Relaxed structures from a DFT study of 2,2,6,6-tetramethyl-3,5-heptanedione (enol) adsorbed on amorphous Al2O3 with 7.2 OH per nm²

They can include metastable forms and reference structures, such as a clean host or a free molecule. Learned potentials proposed many of the starting structures, and made any amorphous part.

A slab (Al72C11H48O124), relaxed in r2SCAN+rVV10 with the first 104 atoms held:
255
Lattice="14.9465 0 0 -0.4733 14.8365 0 0 0 36" pbc="T T F"
H 10.179 3.767 5
H 2.469 11.185 5
H 1.038 0.044 5.199
H 8.275 7.462 5.199
H 3.041 3.541 5.731
H 10.277 10.959 5.731
O 0.355 0.411 5.761
O 10.582 3.503 5.829
O 7.592 7.829 5.761
O 2.872 10.921 5.829
H 12.92 3.476 6.071
H 5.21 10.895 6.071
O 3.419 3.941 6.52
O 10.655 11.36 6.52
H 5.532 0.909 6.611
H 12.769 8.327 6.611
O 12.959 4.206 6.703
H 6.51 6.627 6.696
O 5.249 11.624 6.703
H 13.746 14.045 6.696
O 0.907 3.279 6.923
O 9.609 5.759 6.856
O 8.144 10.697 6.923
O 1.899 13.177 6.856
O 2.869 1.349 7.008
O 5.553 1.782 7.013
O 10.105 8.767 7.008
O 12.79 9.2 7.013
O 9.796 0.95 7.106
Al 0.861 1.464 7.097
Al 9.611 2.621 7.104
O 7.967 3.343 7.13
Al 11.228 4.802 7.081
O 2.086 8.368 7.106
Al 8.097 8.883 7.097
Al 1.901 10.039 7.104
O 0.257 10.761 7.13
Al 3.518 12.22 7.081
O 6.423 5.827 7.281
O 13.659 13.245 7.281
Al 8.091 5.105 7.485
Al 0.382 12.523 7.485
Al 4.02 2.601 7.626
O 11.853 6.381 7.639
Al 11.257 10.019 7.626
O 4.143 13.8 7.639
O 14.057 1.818 7.656
O 6.348 9.236 7.656
Al 2.06 4.405 7.78
Al 10.14 7.227 7.85
Al 9.296 11.824 7.78
Al 2.43 14.646 7.85
Al 14.329 3.701 7.858
Al 6.62 11.12 7.858
O 3.364 5.818 8.201
O 10.601 13.236 8.201
Al 6.812 2.434 8.336
O 10.482 3.667 8.326
Al 14.049 9.853 8.336
O 2.772 11.086 8.326
Al 10.332 0.011 8.432
O 1.192 0.202 8.424
Al 2.622 7.429 8.432
O 8.428 7.62 8.424
O 5.396 3.583 8.509
O 0.506 5.039 8.528
Al 5.085 5.312 8.5
O 12.633 11.001 8.509
O 7.743 12.458 8.528
Al 12.322 12.73 8.5
O 2.82 3.28 8.972
O 10.057 10.698 8.972
Al 12.64 7.015 9.114
Al 4.93 14.433 9.114
O 6.635 0.832 9.174
Al 13.199 1.683 9.16
O 8.344 5.219 9.245
O 13.872 8.251 9.174
Al 5.489 9.102 9.16
O 0.634 12.637 9.245
O 11.574 0.961 9.329
O 3.864 8.38 9.329
O 13.266 3.426 9.36
O 5.556 10.844 9.36
O 3.74 0.205 9.503
O 10.977 7.623 9.503
O 8.234 2.634 9.619
O 0.524 10.053 9.619
Al 7.493 6.851 9.739
O 1.411 7.275 9.674
Al -0.216 14.27 9.739
O 8.648 14.694 9.674
Al 9.451 3.925 9.782
Al 1.741 11.344 9.782
O 5.783 6.028 9.955
O 13.02 13.446 9.955
O 13.334 5.786 10.122
O 5.624 13.205 10.122
Al 0.323 5.853 10.183
Al 7.559 13.271 10.183
O 14.385 0.993 10.252
O 6.675 8.411 10.252
Al 7.978 1.094 10.604
Al 0.268 8.512 10.604
Al 2.656 3.537 10.642
Al 9.889 10.979 10.644
Al 12.511 4.326 10.699
Al 4.811 11.744 10.717
O 3.006 11.902 10.942
O 10.705 4.458 10.955
Al 2.927 0.388 11.082
Al 11.048 0.921 11.084
Al 10.177 7.835 11.088
Al 3.341 8.342 11.079
O 1.122 4.367 11.192
O 8.622 6.929 11.21
O 8.356 11.809 11.202
O 0.896 14.352 11.216
O 3.994 4.332 11.497
O 11.236 11.764 11.502
O 9.545 1.699 11.571
O 2.829 2.078 11.572
O 0.142 6.921 11.62
O 1.843 9.121 11.567
O 10.052 9.525 11.582
O 7.38 14.34 11.625
O 6.608 1.688 11.73
O 12.358 2.053 11.657
Al 5.178 5.745 11.681
O 4.659 9.459 11.652
Al 12.425 13.172 11.691
O 13.883 9.126 11.777
Al 13.95 1.245 11.896
Al 6.244 8.651 11.9
O 3.72 6.915 12.051
O 10.961 14.344 12.07
O 11.384 7.212 12.179
O 3.633 14.537 12.191
O 6.632 4.751 12.321
O 13.892 12.2 12.337
O 12.694 4.53 12.512
O 6.229 7.054 12.525
O 5.029 11.945 12.519
O 13.465 14.493 12.536
Al 5.409 0.752 12.725
Al 7.812 6.27 12.697
Al 0.111 13.717 12.726
Al 6.627 3.086 12.813
Al 10.83 4.843 12.809
Al 12.663 8.223 12.78
Al 13.901 10.54 12.845
Al 3.224 12.386 12.812
Al 0.677 3.849 12.873
Al 7.884 11.292 12.882
O 14.479 2.517 12.965
Al 3.665 3.43 13.039
O 6.811 9.904 12.962
Al 10.898 10.852 13.042
Al 9.472 2.043 13.314
O 9.1 5.138 13.322
Al 0.343 6.897 13.325
Al 1.794 9.509 13.306
Al 7.567 14.285 13.327
Al 4.837 10.252 13.417
O 1.453 12.634 13.351
O 5.037 2.42 13.465
Al 12.559 2.798 13.464
O 10.793 3.159 13.544
O 12.3 9.887 13.503
O 3.09 10.648 13.517
H 8.68 4.244 13.647
H 1.061 11.73 13.659
O 8.05 2.895 13.795
O 2.051 3.124 13.781
O 0.108 5.216 13.801
O 0.382 10.363 13.808
O 9.275 10.564 13.786
O 9.498 0.326 13.885
O 3.955 5.079 13.906
Al 3.506 6.994 13.916
O 13.622 7.228 13.92
O 8.557 7.435 13.915
O 1.792 7.769 13.877
O 11.195 12.505 13.914
O 7.349 12.634 13.875
Al 10.744 14.399 13.944
O 5.922 14.697 13.913
O 1.298 0.051 13.954
Al 13.163 5.448 14.08
O 4.582 8.529 14.132
O 12.326 1.107 14.18
O 11.382 5.751 14.329
O 3.717 13.195 14.419
Al 5.512 12.892 14.486
Al 8.734 9.056 14.587
Al 1.536 1.645 14.659
Al 9.879 6.543 14.849
O 13.11 3.811 14.943
H 3.975 5.043 14.879
H 11.292 12.431 14.878
Al 2.155 13.94 14.883
H 12.86 0.916 14.961
H 4.875 8.455 15.049
O 5.402 11.101 14.951
O 10.266 8.329 15.3
H 6.192 10.663 15.335
O 3.021 0.887 15.382
H 13.912 3.423 15.35
H 6.078 0.557 15.475
H 3.849 1.243 15.723
O 3.602 6.689 15.686
O 10.841 14.085 15.701
O 0.322 2.193 15.782
O 7.54 9.508 15.768
H 10.917 8.675 15.909
O 5.784 1.335 16.024
O 5.917 13.523 16.217
H 7.173 3.58 16.256
O 9.21 5.869 16.286
H 2.982 7.149 16.251
H 8.009 11.94 16.318
O 1.44 13.275 16.299
H 10.55 14.774 16.297
H 4.639 3.41 16.386
H 7.379 8.901 16.492
H 1.527 12.341 16.482
H 0.231 1.72 16.61
H 9.509 5.002 16.557
H 9.004 13.065 17.241
C 6.187 1.34 17.275
C 7.182 3.563 17.346
H 5.653 11.211 17.314
C 8.281 12.251 17.323
C 6.376 13.788 17.363
C 4.69 3.32 17.471
H 8.148 3.17 17.675
H 7.089 4.589 17.706
H 3.843 2.721 17.815
H 8.768 11.407 17.817
C 6.739 0.253 17.913
C 6.029 2.704 17.906
H 4.597 4.321 17.892
C 7.051 12.672 18.146
C 6.053 11.511 18.279
H 6.558 10.657 18.735
H 7.075 0.402 18.923
H 5.216 11.795 18.923
C 6.105 2.663 19.43
C 7.51 13.093 19.541
H 8.249 13.895 19.505
H 7.086 2.34 19.783
H 5.935 3.667 19.82
H 5.346 2.002 19.853
H 7.981 12.236 20.026
H 6.675 13.409 20.17

A slab (Al72C11H48O124), relaxed in r2SCAN+rVV10 with the first 104 atoms held:
255
Lattice="14.9465 0 0 -0.4733 14.8365 0 0 0 36" pbc="T T F"
H 10.179 3.767 5
H 2.469 11.185 5
H 1.038 0.044 5.199
H 8.275 7.462 5.199
H 3.041 3.541 5.731
H 10.277 10.959 5.731
O 0.355 0.411 5.761
O 10.582 3.503 5.829
O 7.592 7.829 5.761
O 2.872 10.921 5.829
H 12.92 3.476 6.071
H 5.21 10.895 6.071
O 3.419 3.941 6.52
O 10.655 11.36 6.52
H 5.532 0.909 6.611
H 12.769 8.327 6.611
O 12.959 4.206 6.703
H 6.51 6.627 6.696
O 5.249 11.624 6.703
H 13.746 14.045 6.696
O 0.907 3.279 6.923
O 9.609 5.759 6.856
O 8.144 10.697 6.923
O 1.899 13.177 6.856
O 2.869 1.349 7.008
O 5.553 1.782 7.013
O 10.105 8.767 7.008
O 12.79 9.2 7.013
O 9.796 0.95 7.106
Al 0.861 1.464 7.097
Al 9.611 2.621 7.104
O 7.967 3.343 7.13
Al 11.228 4.802 7.081
O 2.086 8.368 7.106
Al 8.097 8.883 7.097
Al 1.901 10.039 7.104
O 0.257 10.761 7.13
Al 3.518 12.22 7.081
O 6.423 5.827 7.281
O 13.659 13.245 7.281
Al 8.091 5.105 7.485
Al 0.382 12.523 7.485
Al 4.02 2.601 7.626
O 11.853 6.381 7.639
Al 11.257 10.019 7.626
O 4.143 13.8 7.639
O 14.057 1.818 7.656
O 6.348 9.236 7.656
Al 2.06 4.405 7.78
Al 10.14 7.227 7.85
Al 9.296 11.824 7.78
Al 2.43 14.646 7.85
Al 14.329 3.701 7.858
Al 6.62 11.12 7.858
O 3.364 5.818 8.201
O 10.601 13.236 8.201
Al 6.812 2.434 8.336
O 10.482 3.667 8.326
Al 14.049 9.853 8.336
O 2.772 11.086 8.326
Al 10.332 0.011 8.432
O 1.192 0.202 8.424
Al 2.622 7.429 8.432
O 8.428 7.62 8.424
O 5.396 3.583 8.509
O 0.506 5.039 8.528
Al 5.085 5.312 8.5
O 12.633 11.001 8.509
O 7.743 12.458 8.528
Al 12.322 12.73 8.5
O 2.82 3.28 8.972
O 10.057 10.698 8.972
Al 12.64 7.015 9.114
Al 4.93 14.433 9.114
O 6.635 0.832 9.174
Al 13.199 1.683 9.16
O 8.344 5.219 9.245
O 13.872 8.251 9.174
Al 5.489 9.102 9.16
O 0.634 12.637 9.245
O 11.574 0.961 9.329
O 3.864 8.38 9.329
O 13.266 3.426 9.36
O 5.556 10.844 9.36
O 3.74 0.205 9.503
O 10.977 7.623 9.503
O 8.234 2.634 9.619
O 0.524 10.053 9.619
Al 7.493 6.851 9.739
O 1.411 7.275 9.674
Al -0.216 14.27 9.739
O 8.648 14.694 9.674
Al 9.451 3.925 9.782
Al 1.741 11.344 9.782
O 5.783 6.028 9.955
O 13.02 13.446 9.955
O 13.334 5.786 10.122
O 5.624 13.205 10.122
Al 0.323 5.853 10.183
Al 7.559 13.271 10.183
O 14.385 0.993 10.252
O 6.675 8.411 10.252
Al 7.978 1.094 10.604
Al 0.268 8.512 10.604
Al 2.656 3.54 10.641
Al 9.888 10.977 10.646
Al 12.511 4.329 10.699
Al 4.81 11.745 10.717
O 3.003 11.901 10.943
O 10.706 4.459 10.954
Al 2.926 0.391 11.081
Al 11.046 0.917 11.083
Al 10.177 7.833 11.088
Al 3.341 8.342 11.079
O 1.122 4.367 11.192
O 8.621 6.929 11.212
O 8.357 11.81 11.21
O 0.895 14.352 11.216
O 3.995 4.334 11.496
O 11.24 11.76 11.5
O 9.546 1.698 11.57
O 2.828 2.081 11.571
O 0.142 6.919 11.62
O 1.843 9.121 11.568
O 10.057 9.521 11.58
O 7.379 14.338 11.622
O 6.61 1.69 11.738
O 12.358 2.039 11.668
Al 5.179 5.748 11.681
O 4.658 9.459 11.651
Al 12.424 13.17 11.689
O 13.884 9.121 11.779
Al 13.955 1.242 11.897
Al 6.247 8.655 11.899
O 3.719 6.916 12.052
O 10.954 14.336 12.065
O 11.382 7.204 12.18
O 3.63 14.543 12.192
O 6.629 4.755 12.328
O 13.892 12.197 12.335
O 12.696 4.527 12.511
O 6.228 7.059 12.526
O 5.023 11.947 12.518
O 13.461 14.49 12.533
Al 5.408 0.751 12.729
Al 7.812 6.277 12.704
Al 0.106 13.719 12.726
Al 6.628 3.089 12.821
Al 10.832 4.848 12.809
Al 12.662 8.217 12.782
Al 13.899 10.538 12.844
Al 3.217 12.379 12.809
Al 0.676 3.846 12.873
Al 7.886 11.294 12.895
O 14.48 2.514 12.963
Al 3.665 3.434 13.036
O 6.804 9.912 12.959
Al 10.904 10.854 13.041
Al 9.474 2.044 13.314
O 9.102 5.149 13.329
Al 0.34 6.892 13.325
Al 1.793 9.506 13.307
Al 7.557 14.278 13.323
Al 4.84 10.253 13.413
O 1.444 12.635 13.361
O 5.034 2.421 13.472
Al 12.553 2.786 13.463
O 10.79 3.166 13.541
O 12.302 9.883 13.503
O 3.089 10.645 13.519
H 8.681 4.246 13.648
H 1.049 11.722 13.656
O 8.059 2.91 13.791
O 2.054 3.126 13.78
O 0.107 5.212 13.803
O 0.383 10.368 13.809
O 9.284 10.562 13.783
O 9.483 0.324 13.881
O 3.949 5.085 13.906
Al 3.503 6.995 13.916
O 13.621 7.222 13.921
O 8.554 7.444 13.924
O 1.787 7.768 13.877
O 11.2 12.506 13.911
O 7.347 12.633 13.894
Al 10.727 14.393 13.932
O 5.914 14.679 13.902
O 1.296 0.057 13.952
Al 13.163 5.439 14.084
O 4.577 8.53 14.135
O 12.297 1.092 14.182
O 11.384 5.746 14.335
O 3.702 13.186 14.412
Al 5.496 12.899 14.486
Al 8.759 9.06 14.602
Al 1.544 1.649 14.659
Al 9.871 6.528 14.85
O 13.112 3.795 14.942
H 3.962 5.044 14.879
O 5.41 11.103 14.944
H 11.235 12.449 14.883
Al 2.148 13.937 14.872
H 12.575 0.986 15.1
H 4.839 8.466 15.062
H 13.921 3.413 15.342
O 10.28 8.313 15.306
H 6.204 10.675 15.328
O 3.044 0.882 15.369
H 6.227 0.546 15.557
H 3.89 1.265 15.612
O 3.591 6.701 15.689
O 10.806 14.104 15.701
O 0.371 2.224 15.806
O 7.586 9.558 15.786
H 10.924 8.645 15.931
O 6.067 1.416 16.005
H 4.828 3.478 16.115
H 2.939 7.133 16.239
O 9.192 5.857 16.283
O 1.451 13.307 16.316
O 5.78 13.571 16.251
H 10.159 14.532 16.26
H 1.285 12.367 16.39
H 7.324 3.53 16.506
H 7.394 8.951 16.503
H 0.171 1.665 16.558
H 9.477 4.987 16.559
H 4.279 11.421 16.861
C 4.661 3.465 17.193
H 6.896 11.422 17.193
C 5.96 1.367 17.312
H 3.708 2.971 17.399
H 4.593 4.499 17.536
C 5.565 13.735 17.49
C 7.138 3.503 17.58
C 5.83 2.754 17.899
H 7.068 4.531 17.938
C 4.172 11.74 17.896
C 5.948 0.199 18.041
H 3.275 12.358 17.974
H 7.99 3.025 18.071
C 6.682 11.662 18.231
C 5.412 12.512 18.382
H 4.044 10.857 18.528
H 7.55 12.182 18.645
H 6.555 10.727 18.781
H 5.816 0.291 19.104
C 5.59 2.74 19.405
H 4.668 2.214 19.663
H 5.497 3.768 19.757
H 6.42 2.28 19.944
C 5.223 12.858 19.859
H 4.309 13.429 20.031
H 6.071 13.414 20.265
H 5.139 11.929 20.425

A slab (Al72C11H48O124), relaxed in r2SCAN+rVV10 with the first 104 atoms held:
255
Lattice="14.9465 0 0 -0.4733 14.8365 0 0 0 36" pbc="T T F"
H 10.179 3.767 5
H 2.469 11.185 5
H 1.038 0.044 5.199
H 8.275 7.462 5.199
H 3.041 3.541 5.731
H 10.277 10.959 5.731
O 0.355 0.411 5.761
O 10.582 3.503 5.829
O 7.592 7.829 5.761
O 2.872 10.921 5.829
H 12.92 3.476 6.071
H 5.21 10.895 6.071
O 3.419 3.941 6.52
O 10.655 11.36 6.52
H 5.532 0.909 6.611
H 12.769 8.327 6.611
O 12.959 4.206 6.703
H 6.51 6.627 6.696
O 5.249 11.624 6.703
H 13.746 14.045 6.696
O 0.907 3.279 6.923
O 9.609 5.759 6.856
O 8.144 10.697 6.923
O 1.899 13.177 6.856
O 2.869 1.349 7.008
O 5.553 1.782 7.013
O 10.105 8.767 7.008
O 12.79 9.2 7.013
O 9.796 0.95 7.106
Al 0.861 1.464 7.097
Al 9.611 2.621 7.104
O 7.967 3.343 7.13
Al 11.228 4.802 7.081
O 2.086 8.368 7.106
Al 8.097 8.883 7.097
Al 1.901 10.039 7.104
O 0.257 10.761 7.13
Al 3.518 12.22 7.081
O 6.423 5.827 7.281
O 13.659 13.245 7.281
Al 8.091 5.105 7.485
Al 0.382 12.523 7.485
Al 4.02 2.601 7.626
O 11.853 6.381 7.639
Al 11.257 10.019 7.626
O 4.143 13.8 7.639
O 14.057 1.818 7.656
O 6.348 9.236 7.656
Al 2.06 4.405 7.78
Al 10.14 7.227 7.85
Al 9.296 11.824 7.78
Al 2.43 14.646 7.85
Al 14.329 3.701 7.858
Al 6.62 11.12 7.858
O 3.364 5.818 8.201
O 10.601 13.236 8.201
Al 6.812 2.434 8.336
O 10.482 3.667 8.326
Al 14.049 9.853 8.336
O 2.772 11.086 8.326
Al 10.332 0.011 8.432
O 1.192 0.202 8.424
Al 2.622 7.429 8.432
O 8.428 7.62 8.424
O 5.396 3.583 8.509
O 0.506 5.039 8.528
Al 5.085 5.312 8.5
O 12.633 11.001 8.509
O 7.743 12.458 8.528
Al 12.322 12.73 8.5
O 2.82 3.28 8.972
O 10.057 10.698 8.972
Al 12.64 7.015 9.114
Al 4.93 14.433 9.114
O 6.635 0.832 9.174
Al 13.199 1.683 9.16
O 8.344 5.219 9.245
O 13.872 8.251 9.174
Al 5.489 9.102 9.16
O 0.634 12.637 9.245
O 11.574 0.961 9.329
O 3.864 8.38 9.329
O 13.266 3.426 9.36
O 5.556 10.844 9.36
O 3.74 0.205 9.503
O 10.977 7.623 9.503
O 8.234 2.634 9.619
O 0.524 10.053 9.619
Al 7.493 6.851 9.739
O 1.411 7.275 9.674
Al -0.216 14.27 9.739
O 8.648 14.694 9.674
Al 9.451 3.925 9.782
Al 1.741 11.344 9.782
O 5.783 6.028 9.955
O 13.02 13.446 9.955
O 13.334 5.786 10.122
O 5.624 13.205 10.122
Al 0.323 5.853 10.183
Al 7.559 13.271 10.183
O 14.385 0.993 10.252
O 6.675 8.411 10.252
Al 7.978 1.094 10.604
Al 0.268 8.512 10.604
Al 2.655 3.537 10.642
Al 9.889 10.978 10.644
Al 12.511 4.326 10.699
Al 4.811 11.744 10.717
O 3.006 11.902 10.942
O 10.705 4.458 10.955
Al 2.926 0.388 11.081
Al 11.048 0.92 11.084
Al 10.177 7.835 11.088
Al 3.341 8.342 11.079
O 1.121 4.367 11.192
O 8.622 6.928 11.21
O 8.356 11.808 11.203
O 0.896 14.352 11.216
O 3.993 4.332 11.497
O 11.235 11.763 11.502
O 9.545 1.699 11.57
O 2.828 2.078 11.572
O 0.142 6.921 11.621
O 1.843 9.12 11.567
O 10.052 9.524 11.583
O 7.38 14.339 11.625
O 6.608 1.688 11.73
O 12.358 2.052 11.658
Al 5.177 5.745 11.681
O 4.658 9.459 11.652
Al 12.424 13.171 11.691
O 13.882 9.125 11.777
Al 13.95 1.244 11.896
Al 6.244 8.652 11.9
O 3.72 6.915 12.051
O 10.959 14.343 12.07
O 11.384 7.211 12.179
O 3.633 14.538 12.19
O 6.631 4.751 12.321
O 13.891 12.198 12.337
O 12.694 4.53 12.512
O 6.228 7.054 12.525
O 5.028 11.946 12.52
O 13.463 14.492 12.535
Al 5.409 0.752 12.726
Al 7.812 6.27 12.697
Al 0.11 13.716 12.725
Al 6.626 3.086 12.814
Al 10.829 4.842 12.809
Al 12.663 8.222 12.78
Al 13.9 10.539 12.846
Al 3.223 12.384 12.812
Al 0.677 3.849 12.873
Al 7.884 11.291 12.884
O 14.479 2.515 12.966
Al 3.664 3.429 13.038
O 6.809 9.905 12.963
Al 10.897 10.851 13.042
Al 9.471 2.043 13.313
O 9.099 5.138 13.322
Al 0.342 6.896 13.325
Al 1.793 9.508 13.307
Al 7.565 14.285 13.327
Al 4.837 10.253 13.418
O 1.452 12.633 13.35
O 5.037 2.419 13.465
Al 12.558 2.796 13.464
O 10.792 3.158 13.544
O 12.3 9.886 13.503
O 3.089 10.647 13.517
H 8.677 4.243 13.646
H 1.059 11.729 13.659
O 8.049 2.896 13.795
O 2.05 3.123 13.781
O 0.107 5.215 13.801
O 0.382 10.362 13.808
O 9.275 10.562 13.788
O 9.497 0.326 13.884
O 3.956 5.079 13.905
Al 3.505 6.993 13.916
O 13.622 7.227 13.92
O 8.556 7.435 13.914
O 1.792 7.769 13.877
O 11.194 12.504 13.914
O 7.348 12.634 13.876
Al 10.742 14.398 13.944
O 5.921 14.697 13.913
O 1.294 0.05 13.953
Al 13.162 5.448 14.081
O 4.581 8.528 14.133
O 12.325 1.105 14.18
O 11.38 5.75 14.329
O 3.714 13.195 14.418
Al 5.509 12.894 14.485
Al 8.735 9.054 14.59
Al 1.534 1.644 14.658
Al 9.873 6.537 14.85
O 13.109 3.81 14.944
H 3.978 5.041 14.878
H 11.289 12.43 14.878
Al 2.151 13.938 14.882
H 12.852 0.917 14.966
H 4.877 8.453 15.049
O 5.401 11.103 14.952
O 10.262 8.322 15.307
H 6.191 10.665 15.337
O 3.016 0.883 15.381
H 13.911 3.422 15.351
H 6.065 0.559 15.488
H 3.845 1.237 15.72
O 3.6 6.687 15.685
O 10.835 14.084 15.701
O 0.321 2.194 15.783
O 7.54 9.509 15.769
H 10.911 8.665 15.919
O 5.76 1.336 16.031
O 5.908 13.53 16.218
H 7.014 3.627 16.265
O 9.196 5.859 16.28
H 2.983 7.149 16.251
H 7.989 11.95 16.329
O 1.435 13.271 16.297
H 10.535 14.77 16.296
H 4.488 3.349 16.438
H 9.477 4.984 16.543
H 7.376 8.902 16.493
H 1.521 12.336 16.478
H 0.233 1.722 16.612
C 6.136 1.336 17.291
H 5.635 11.211 17.318
C 8.258 12.26 17.336
H 8.979 13.076 17.258
C 7.042 3.603 17.355
C 6.347 13.791 17.373
C 4.564 3.25 17.522
H 8.03 3.25 17.663
H 6.913 4.621 17.726
H 8.744 11.415 17.83
C 6.685 0.25 17.932
H 3.751 2.609 17.873
C 5.937 2.691 17.929
H 4.433 4.242 17.955
C 7.024 12.677 18.156
C 6.028 11.514 18.285
H 6.533 10.661 18.745
H 7 0.394 18.95
H 5.187 11.796 18.923
C 6.04 2.649 19.452
H 8.21 13.907 19.518
C 7.478 13.098 19.553
H 7.037 2.357 19.786
H 5.844 3.646 19.847
H 5.31 1.963 19.886
H 7.957 12.245 20.036
H 6.64 13.405 20.183
